Relaxed crystal structures

Sr2GaSbO6 (Fm-3m), relaxed in r2SCAN:
{"group": "Fm-3m", "cell": {"a": 7.887}, "sites": [["Sr", "8c", 0.25, 0.25, 0.25], ["Ga", "4a", 0, 0, 0], ["Sb", "4b", 0.5, 0.5, 0.5], ["O", "24e", 0.2501, 0, 0]]}

Pb2ScSbO6 (Fm-3m), relaxed in r2SCAN:
{"group": "Fm-3m", "cell": {"a": 8.11}, "sites": [["Pb", "8c", 0.25, 0.25, 0.25], ["Sc", "4a", 0, 0, 0], ["Sb", "4b", 0.5, 0.5, 0.5], ["O", "24e", 0.2563, 0, 0]]}

Ba2TaSbO6 (Fm-3m), relaxed in r2SCAN:
{"group": "Fm-3m", "cell": {"a": 8.523}, "sites": [["Ba", "8c", 0.25, 0.25, 0.25], ["Sb", "4a", 0, 0, 0], ["Ta", "4b", 0.5, 0.5, 0.5], ["O", "24e", 0.2666, 0, 0]]}

Sr2GaSbO6 (Fm-3m), relaxed in LDA:
{"group": "Fm-3m", "cell": {"a": 7.789}, "sites": [["Sr", "8c", 0.25, 0.25, 0.25], ["Ga", "4a", 0, 0, 0], ["Sb", "4b", 0.5, 0.5, 0.5], ["O", "24e", 0.2491, 0, 0]]}
